Relaxed structures from a DFT study of interstitial S at the 1/2⟨110⟩ 60° dislocation in Ir (Fm-3m)

They can include metastable forms and reference structures, such as a clean host or a free molecule. Learned potentials proposed many of the starting structures, and made any amorphous part.

The defect in the dipole's cell (Ir630S), relaxed in PBEsol with the first 408 atoms held:
631
Lattice="41.2196 0 -0.6772 1.2199 26.5685 0.7014 0 0 8.1259" pbc="T T T"
Ir 27.737 5.492 -0.171
Ir 22.82 5.698 -0.175
Ir 40.429 3.069 -0.131
Ir 37.247 5.254 -0.142
Ir 34.148 7.5 -0.118
Ir 38.822 7.468 -0.115
Ir 29.502 7.641 -0.119
Ir 24.94 7.872 -0.109
Ir 20.484 8.04 -0.073
Ir 35.735 9.694 -0.085
Ir 40.367 9.702 -0.11
Ir 31.114 9.81 -0.072
Ir 26.536 10.019 -0.053
Ir 16.011 7.983 0.024
Ir 21.998 10.23 -0.01
Ir 28.119 12.183 -0.007
Ir 23.564 12.403 0.025
Ir 17.475 10.246 0.074
Ir 19.005 12.484 0.07
Ir 25.146 14.57 0.064
Ir 15.953 14.682 0.139
Ir 20.551 14.695 0.09
Ir 22.118 16.889 0.12
Ir 12.946 10.178 0.213
Ir 14.444 12.432 0.158
Ir 11.351 14.57 0.23
Ir 11.497 7.925 0.259
Ir 9.859 12.287 0.304
Ir 8.376 9.992 0.387
Ir 5.27 12.09 0.448
Ir 6.76 14.384 0.36
Ir 3.665 16.476 0.445
Ir 2.274 7.549 0.544
Ir 6.922 7.704 0.468
Ir 3.773 9.811 0.503
Ir 2.172 14.21 0.516
Ir 2.463 0.949 0.604
Ir 3.997 3.19 0.607
Ir 0.762 5.301 0.563
Ir 5.506 5.436 0.586
Ir 0.671 11.952 0.553
Ir 7.292 1.122 0.678
Ir 8.803 3.365 0.669
Ir 10.305 5.602 0.677
Ir 12.145 1.304 0.775
Ir 17.028 1.386 0.948
Ir 13.699 3.519 0.879
Ir 21.9 1.357 1.022
Ir 18.641 3.585 1.041
Ir 23.597 3.489 1.104
Ir 15.245 5.711 1.092
Ir 39.614 5.263 1.228
Ir 25.317 5.599 1.183
Ir 20.22 5.746 1.175
Ir 36.484 7.469 1.239
Ir 41.159 7.496 1.235
Ir 31.819 7.558 1.235
Ir 27.206 7.746 1.238
Ir 18.258 8.008 1.315
Ir 22.705 7.995 1.259
Ir 33.421 9.737 1.276
Ir 38.051 9.682 1.26
Ir 28.818 9.905 1.289
Ir 24.265 10.141 1.319
Ir 39.591 11.913 1.266
Ir 3.972 20.985 1.343
Ir 19.733 10.259 1.379
Ir 25.842 12.299 1.363
Ir 21.284 12.469 1.398
Ir 22.851 14.649 1.43
Ir 5.482 23.209 1.39
Ir 6.988 25.452 1.382
Ir 13.752 7.978 1.495
Ir 15.216 10.219 1.49
Ir 16.726 12.467 1.462
Ir 13.652 14.636 1.533
Ir 18.251 14.704 1.465
Ir 15.171 16.891 1.512
Ir 19.802 16.921 1.481
Ir 12.038 19.034 1.535
Ir 16.707 19.131 1.51
Ir 21.382 19.122 1.511
Ir 8.789 21.141 1.481
Ir 13.537 21.285 1.504
Ir 18.272 21.353 1.531
Ir 10.291 23.387 1.456
Ir 15.081 23.522 1.514
Ir 11.82 25.629 1.454
Ir 12.154 12.372 1.579
Ir 9.054 14.484 1.645
Ir 10.546 16.768 1.584
Ir 7.398 18.868 1.626
Ir 19.867 23.557 1.579
Ir 16.652 25.742 1.564
Ir 21.483 25.749 1.647
Ir 9.222 7.81 1.74
Ir 10.664 10.097 1.656
Ir 7.565 12.187 1.735
Ir 5.95 16.577 1.71
Ir 6.079 9.893 1.807
Ir 4.466 14.286 1.794
Ir 1.602 3.119 1.934
Ir 3.131 5.362 1.928
Ir 4.603 7.618 1.871
Ir 1.461 9.747 1.895
Ir 2.972 12.011 1.86
Ir 4.875 1.031 1.997
Ir 6.399 3.274 1.99
Ir 7.892 5.521 1.958
Ir 9.719 1.218 2.072
Ir 11.224 3.461 2.081
Ir 14.583 1.353 2.225
Ir 19.468 1.397 2.347
Ir 16.165 3.555 2.34
Ir 12.782 5.647 2.277
Ir 21.138 3.581 2.435
Ir 27.737 5.492 2.538
Ir 17.706 5.741 2.507
Ir 22.82 5.698 2.534
Ir 40.429 3.069 2.577
Ir 37.247 5.254 2.567
Ir 34.148 7.5 2.59
Ir 38.822 7.468 2.594
Ir 29.502 7.641 2.589
Ir 24.94 7.872 2.6
Ir 20.484 8.04 2.636
Ir 35.735 9.694 2.624
Ir 40.367 9.702 2.598
Ir 31.114 9.81 2.636
Ir 16.011 7.983 2.732
Ir 26.536 10.019 2.656
Ir 21.998 10.23 2.698
Ir 28.119 12.183 2.702
Ir 23.564 12.403 2.733
Ir 4.559 25.355 2.693
Ir 17.475 10.246 2.783
Ir 19.005 12.484 2.778
Ir 25.146 14.57 2.772
Ir 15.953 14.682 2.848
Ir 20.551 14.695 2.799
Ir 17.486 16.921 2.847
Ir 22.118 16.889 2.828
Ir 6.395 21.055 2.807
Ir 11.166 21.22 2.848
Ir 7.888 23.301 2.78
Ir 12.688 23.464 2.837
Ir 9.407 25.544 2.772
Ir 12.946 10.178 2.922
Ir 14.444 12.432 2.867
Ir 11.351 14.57 2.938
Ir 12.857 16.839 2.896
Ir 9.711 18.96 2.923
Ir 14.371 19.093 2.871
Ir 19.045 19.142 2.863
Ir 15.905 21.333 2.87
Ir 20.639 21.343 2.898
Ir 17.475 23.554 2.904
Ir 14.233 25.7 2.857
Ir 11.497 7.925 2.968
Ir 9.859 12.287 3.013
Ir 8.244 16.68 2.993
Ir 22.258 23.529 2.953
Ir 19.07 25.762 2.969
Ir 8.376 9.992 3.096
Ir 6.76 14.384 3.069
Ir 5.106 18.754 3.079
Ir 6.922 7.704 3.177
Ir 3.773 9.811 3.212
Ir 5.27 12.09 3.156
Ir 2.172 14.21 3.225
Ir 3.665 16.476 3.154
Ir 2.463 0.949 3.312
Ir 3.997 3.19 3.316
Ir 0.762 5.301 3.272
Ir 5.506 5.436 3.295
Ir 2.274 7.549 3.253
Ir 0.671 11.952 3.262
Ir 7.292 1.122 3.386
Ir 8.803 3.365 3.377
Ir 10.305 5.602 3.386
Ir 12.145 1.304 3.484
Ir 13.699 3.519 3.587
Ir 17.028 1.386 3.657
Ir 21.9 1.357 3.731
Ir 18.641 3.585 3.749
Ir 23.597 3.489 3.813
Ir 15.245 5.711 3.801
Ir 39.614 5.263 3.937
Ir 25.317 5.599 3.892
Ir 20.22 5.746 3.883
Ir 36.484 7.469 3.947
Ir 41.159 7.496 3.944
Ir 31.819 7.558 3.943
Ir 27.206 7.746 3.947
Ir 18.258 8.008 4.023
Ir 22.705 7.995 3.968
Ir 33.421 9.737 3.985
Ir 38.051 9.682 3.968
Ir 28.818 9.905 3.998
Ir 24.265 10.141 4.028
Ir 39.591 11.913 3.974
Ir 19.733 10.259 4.088
Ir 25.842 12.299 4.071
Ir 21.284 12.469 4.106
Ir 22.851 14.649 4.139
Ir 3.972 20.985 4.051
Ir 5.482 23.209 4.098
Ir 6.988 25.452 4.091
Ir 13.752 7.978 4.203
Ir 15.216 10.219 4.199
Ir 16.726 12.467 4.17
Ir 13.652 14.636 4.241
Ir 18.251 14.704 4.174
Ir 15.171 16.891 4.221
Ir 19.802 16.921 4.19
Ir 12.038 19.034 4.244
Ir 16.707 19.132 4.218
Ir 21.382 19.122 4.219
Ir 8.789 21.141 4.19
Ir 13.537 21.285 4.213
Ir 18.272 21.353 4.239
Ir 10.291 23.387 4.164
Ir 15.081 23.522 4.222
Ir 11.82 25.629 4.163
Ir 12.154 12.372 4.288
Ir 10.546 16.768 4.292
Ir 7.398 18.868 4.335
Ir 19.867 23.557 4.287
Ir 16.652 25.742 4.273
Ir 9.222 7.81 4.449
Ir 10.664 10.097 4.365
Ir 7.565 12.187 4.444
Ir 9.054 14.484 4.353
Ir 5.95 16.577 4.419
Ir 21.483 25.749 4.355
Ir 6.079 9.893 4.516
Ir 4.466 14.286 4.503
Ir 1.602 3.119 4.642
Ir 3.131 5.362 4.637
Ir 4.603 7.618 4.579
Ir 1.461 9.747 4.604
Ir 2.972 12.011 4.569
Ir 4.875 1.031 4.705
Ir 6.399 3.274 4.699
Ir 7.892 5.521 4.667
Ir 9.719 1.218 4.78
Ir 11.224 3.461 4.79
Ir 14.583 1.353 4.933
Ir 16.165 3.555 5.048
Ir 12.782 5.647 4.985
Ir 19.468 1.397 5.056
Ir 21.138 3.581 5.144
Ir 27.737 5.492 5.246
Ir 17.706 5.741 5.216
Ir 22.82 5.698 5.243
Ir 40.429 3.069 5.286
Ir 37.247 5.254 5.275
Ir 34.148 7.5 5.299
Ir 38.822 7.468 5.302
Ir 29.502 7.641 5.298
Ir 24.94 7.872 5.308
Ir 20.484 8.04 5.344
Ir 35.735 9.694 5.333
Ir 40.367 9.702 5.307
Ir 31.114 9.81 5.345
Ir 16.011 7.983 5.441
Ir 26.536 10.019 5.365
Ir 21.998 10.23 5.407
Ir 28.119 12.183 5.411
Ir 23.564 12.403 5.442
Ir 4.559 25.355 5.402
Ir 17.475 10.246 5.492
Ir 19.005 12.484 5.487
Ir 25.146 14.57 5.481
Ir 20.551 14.695 5.508
Ir 22.118 16.889 5.537
Ir 6.395 21.055 5.516
Ir 7.888 23.301 5.489
Ir 12.688 23.464 5.546
Ir 9.407 25.544 5.481
Ir 12.946 10.178 5.63
Ir 14.444 12.432 5.576
Ir 11.351 14.57 5.647
Ir 15.953 14.682 5.556
Ir 12.857 16.839 5.605
Ir 17.486 16.921 5.556
Ir 9.711 18.96 5.631
Ir 14.371 19.093 5.58
Ir 19.045 19.142 5.572
Ir 11.166 21.22 5.557
Ir 15.905 21.333 5.579
Ir 20.639 21.343 5.607
Ir 17.475 23.554 5.613
Ir 14.233 25.7 5.565
Ir 11.497 7.925 5.676
Ir 9.859 12.287 5.722
Ir 8.244 16.68 5.702
Ir 22.258 23.529 5.662
Ir 19.07 25.762 5.678
Ir 8.376 9.992 5.804
Ir 6.76 14.384 5.778
Ir 5.106 18.754 5.788
Ir 6.922 7.704 5.885
Ir 3.773 9.811 5.921
Ir 5.27 12.09 5.865
Ir 2.172 14.21 5.933
Ir 3.665 16.476 5.862
Ir 2.463 0.949 6.021
Ir 3.997 3.19 6.024
Ir 0.762 5.301 5.981
Ir 5.506 5.436 6.003
Ir 2.274 7.549 5.961
Ir 0.671 11.952 5.971
Ir 7.292 1.122 6.095
Ir 8.803 3.365 6.086
Ir 10.305 5.602 6.094
Ir 12.145 1.304 6.192
Ir 13.699 3.519 6.296
Ir 17.028 1.386 6.366
Ir 21.9 1.357 6.439
Ir 23.597 3.489 6.521
Ir 18.641 3.585 6.458
Ir 15.245 5.711 6.509
Ir 39.614 5.263 6.645
Ir 25.317 5.599 6.6
Ir 20.22 5.746 6.592
Ir 36.484 7.469 6.656
Ir 41.159 7.496 6.652
Ir 31.819 7.558 6.652
Ir 27.206 7.746 6.655
Ir 18.258 8.008 6.732
Ir 22.705 7.995 6.677
Ir 33.421 9.737 6.694
Ir 38.051 9.682 6.677
Ir 28.818 9.905 6.707
Ir 24.265 10.141 6.737
Ir 39.591 11.913 6.683
Ir 19.733 10.259 6.796
Ir 25.842 12.299 6.78
Ir 21.284 12.469 6.815
Ir 22.851 14.649 6.848
Ir 3.972 20.985 6.76
Ir 5.482 23.209 6.807
Ir 6.988 25.452 6.799
Ir 13.752 7.978 6.912
Ir 15.216 10.219 6.908
Ir 16.726 12.467 6.879
Ir 18.251 14.704 6.882
Ir 15.171 16.891 6.929
Ir 19.802 16.921 6.899
Ir 16.707 19.132 6.927
Ir 21.382 19.122 6.928
Ir 8.789 21.141 6.899
Ir 13.537 21.285 6.922
Ir 18.272 21.353 6.948
Ir 10.291 23.387 6.873
Ir 15.081 23.522 6.931
Ir 11.82 25.629 6.871
Ir 12.154 12.372 6.997
Ir 13.652 14.636 6.95
Ir 10.546 16.768 7.001
Ir 7.398 18.868 7.043
Ir 12.038 19.034 6.952
Ir 19.867 23.557 6.996
Ir 16.652 25.742 6.982
Ir 10.664 10.097 7.074
Ir 9.054 14.484 7.062
Ir 5.95 16.577 7.128
Ir 21.483 25.749 7.064
Ir 9.222 7.81 7.158
Ir 6.079 9.893 7.224
Ir 7.565 12.187 7.153
Ir 4.466 14.286 7.211
Ir 3.131 5.362 7.346
Ir 4.603 7.618 7.288
Ir 1.461 9.747 7.313
Ir 2.972 12.011 7.277
Ir 4.875 1.031 7.414
Ir 1.602 3.119 7.351
Ir 6.399 3.274 7.407
Ir 7.892 5.521 7.376
Ir 9.719 1.218 7.489
Ir 11.224 3.461 7.498
Ir 14.583 1.353 7.642
Ir 12.782 5.647 7.694
Ir 19.468 1.397 7.765
Ir 16.165 3.555 7.757
Ir 21.138 3.581 7.852
Ir 17.706 5.741 7.925
Ir 4.559 25.355 8.11
Ir 6.395 21.055 8.225
Ir 7.888 23.301 8.198
Ir 9.407 25.544 8.19
Ir 12.857 16.839 8.313
Ir 17.486 16.921 8.265
Ir 9.711 18.96 8.34
Ir 14.371 19.093 8.289
Ir 19.045 19.142 8.28
Ir 11.166 21.22 8.266
Ir 15.905 21.333 8.287
Ir 20.639 21.343 8.316
Ir 12.688 23.464 8.254
Ir 17.475 23.554 8.321
Ir 14.233 25.7 8.274
Ir 8.244 16.68 8.411
Ir 22.258 23.529 8.371
Ir 19.07 25.762 8.387
Ir 5.106 18.754 8.497
Ir 29.189 1.037 -0.287
Ir 24.333 1.266 -0.312
Ir 34.033 0.85 -0.236
Ir 38.876 0.872 -0.164
Ir 35.647 3.053 -0.179
Ir 30.86 3.155 -0.215
Ir 26.028 3.378 -0.238
Ir 32.511 5.314 -0.156
Ir 37.29 11.902 -0.066
Ir 38.821 14.126 -0.059
Ir 40.335 16.365 -0.087
Ir 41.806 18.608 -0.081
Ir 32.691 11.981 -0.033
Ir 34.26 14.15 -0.001
Ir 29.702 14.35 0.035
Ir 35.811 16.349 0.015
Ir 31.271 16.497 0.078
Ir 26.713 16.733 0.106
Ir 32.849 18.633 0.135
Ir 37.301 18.606 0.08
Ir 28.303 18.889 0.16
Ir 23.7 19.071 0.159
Ir 35.569 20.822 0.232
Ir 29.977 21.045 0.243
Ir 25.33 21.241 0.209
Ir 40.359 20.89 0.338
Ir 31.887 23.153 0.297
Ir 27.026 23.388 0.272
Ir 28.718 25.506 0.345
Ir 23.887 25.701 0.315
Ir 36.976 23.041 0.415
Ir 33.61 25.238 0.395
Ir 41.865 23.088 0.524
Ir 38.536 25.241 0.477
Ir 36.441 0.841 1.147
Ir 31.627 0.908 1.089
Ir 26.761 1.156 1.056
Ir 28.449 3.266 1.125
Ir 38.032 3.048 1.199
Ir 33.255 3.081 1.158
Ir 34.878 5.271 1.205
Ir 30.134 5.391 1.189
Ir 41.103 14.154 1.248
Ir 34.991 11.922 1.307
Ir 30.399 12.07 1.334
Ir 36.538 14.129 1.329
Ir 38.071 16.35 1.321
Ir 2.16 25.295 1.284
Ir 31.98 14.234 1.372
Ir 27.423 14.457 1.404
Ir 33.547 16.396 1.409
Ir 28.995 16.62 1.448
Ir 39.555 18.593 1.366
Ir 24.418 16.822 1.468
Ir 35.062 18.585 1.47
Ir 30.59 18.784 1.503
Ir 26.007 18.994 1.514
Ir 32.364 20.896 1.572
Ir 37.967 20.868 1.621
Ir 27.649 21.144 1.574
Ir 22.98 21.307 1.556
Ir 29.424 23.281 1.633
Ir 24.629 23.473 1.614
Ir 34.309 22.881 1.675
Ir 31.152 25.383 1.709
Ir 26.296 25.611 1.685
Ir 2.841 18.649 1.839
Ir 39.434 23.074 1.796
Ir 36.064 25.188 1.793
Ir 0.068 0.902 1.915
Ir 1.385 16.403 1.878
Ir 40.964 25.262 1.884
Ir 29.188 1.038 2.422
Ir 24.333 1.266 2.397
Ir 34.029 0.848 2.471
Ir 38.879 0.873 2.544
Ir 35.644 3.052 2.531
Ir 30.86 3.155 2.495
Ir 26.029 3.377 2.471
Ir 1.564 20.936 2.503
Ir 32.511 5.314 2.552
Ir 37.29 11.901 2.642
Ir 38.821 14.127 2.645
Ir 40.335 16.365 2.621
Ir 41.807 18.605 2.624
Ir 32.691 11.981 2.675
Ir 34.26 14.151 2.708
Ir 29.702 14.351 2.744
Ir 35.811 16.351 2.723
Ir 3.079 23.132 2.674
Ir 31.272 16.5 2.785
Ir 26.713 16.732 2.815
Ir 32.848 18.636 2.833
Ir 37.304 18.601 2.784
Ir 28.304 18.887 2.861
Ir 23.699 19.071 2.868
Ir 35.552 20.837 2.907
Ir 29.989 21.039 2.912
Ir 25.325 21.242 2.92
Ir 40.377 20.883 3.028
Ir 31.858 23.144 2.98
Ir 27.025 23.388 2.98
Ir 23.886 25.7 3.023
Ir 37.042 23.034 3.116
Ir 33.592 25.234 3.102
Ir 28.718 25.507 3.05
Ir 41.865 23.09 3.23
Ir 38.545 25.246 3.178
Ir 31.618 0.91 3.796
Ir 26.761 1.157 3.765
Ir 28.451 3.262 3.833
Ir 36.454 0.852 3.851
Ir 33.255 3.081 3.866
Ir 38.042 3.056 3.908
Ir 34.878 5.27 3.914
Ir 30.134 5.391 3.899
Ir 34.99 11.922 4.015
Ir 30.399 12.07 4.042
Ir 36.54 14.124 4.036
Ir 41.103 14.155 3.957
Ir 38.073 16.343 4.028
Ir 2.161 25.295 3.992
Ir 31.979 14.234 4.08
Ir 27.423 14.456 4.112
Ir 33.546 16.399 4.115
Ir 39.561 18.588 4.068
Ir 28.995 16.622 4.154
Ir 24.419 16.823 4.176
Ir 35.063 18.593 4.175
Ir 30.583 18.779 4.211
Ir 26.011 18.996 4.223
Ir 32.312 20.839 4.21
Ir 38.02 20.844 4.308
Ir 27.68 21.148 4.273
Ir 22.983 21.307 4.264
Ir 34.589 23.073 4.275
Ir 29.418 23.278 4.336
Ir 24.635 23.474 4.323
Ir 31.148 25.378 4.415
Ir 26.299 25.613 4.394
Ir 39.44 23.07 4.502
Ir 36.122 25.222 4.504
Ir 0.068 0.902 4.623
Ir 1.385 16.404 4.586
Ir 2.837 18.651 4.55
Ir 40.967 25.265 4.593
Ir 29.187 1.037 5.132
Ir 24.333 1.266 5.106
Ir 34.034 0.849 5.178
Ir 30.864 3.148 5.202
Ir 35.647 3.052 5.238
Ir 26.028 3.378 5.18
Ir 1.546 20.936 5.21
Ir 38.879 0.875 5.253
Ir 32.51 5.313 5.261
Ir 40.335 16.366 5.331
Ir 41.805 18.606 5.337
Ir 37.29 11.9 5.351
Ir 32.69 11.98 5.383
Ir 38.821 14.128 5.355
Ir 34.259 14.153 5.416
Ir 35.811 16.342 5.429
Ir 3.07 23.129 5.384
Ir 29.701 14.349 5.453
Ir 31.265 16.487 5.494
Ir 26.712 16.729 5.523
Ir 37.327 18.547 5.48
Ir 32.831 18.608 5.549
Ir 28.302 18.883 5.571
Ir 23.702 19.071 5.577
Ir 35.778 20.718 5.631
Ir 29.97 21.027 5.629
Ir 25.329 21.241 5.627
Ir 40.35 20.881 5.747
S 33.784 21.6 5.714
Ir 31.756 23.173 5.705
Ir 27.013 23.386 5.69
Ir 23.886 25.7 5.732
Ir 37.051 23.056 5.832
Ir 33.598 25.238 5.807
Ir 28.712 25.505 5.76
Ir 41.845 23.087 5.938
Ir 38.551 25.253 5.889
Ir 31.618 0.911 6.51
Ir 26.761 1.156 6.473
Ir 28.451 3.262 6.543
Ir 36.453 0.852 6.567
Ir 33.256 3.08 6.575
Ir 38.041 3.057 6.616
Ir 34.878 5.27 6.623
Ir 30.134 5.392 6.607
Ir 34.99 11.922 6.723
Ir 36.54 14.125 6.747
Ir 41.103 14.155 6.666
Ir 38.073 16.34 6.743
Ir 2.155 25.293 6.701
Ir 30.399 12.069 6.751
Ir 31.978 14.23 6.79
Ir 27.422 14.454 6.821
Ir 33.546 16.394 6.826
Ir 39.555 18.595 6.792
Ir 28.993 16.618 6.867
Ir 24.419 16.823 6.885
Ir 35.064 18.575 6.887
Ir 30.574 18.768 6.923
Ir 26.011 18.996 6.931
Ir 32.242 20.833 7.05
Ir 27.681 21.149 6.989
Ir 22.982 21.307 6.974
Ir 24.633 23.474 7.033
Ir 38.005 20.864 7.059
Ir 29.419 23.279 7.057
Ir 31.147 25.376 7.129
Ir 26.298 25.612 7.102
Ir 34.564 23.088 7.227
Ir 39.435 23.076 7.226
Ir 36.119 25.227 7.206
Ir 0.068 0.902 7.333
Ir 1.385 16.403 7.295
Ir 2.838 18.651 7.258
Ir 40.963 25.264 7.305
Ir 1.545 20.937 7.917
Ir 3.076 23.129 8.09
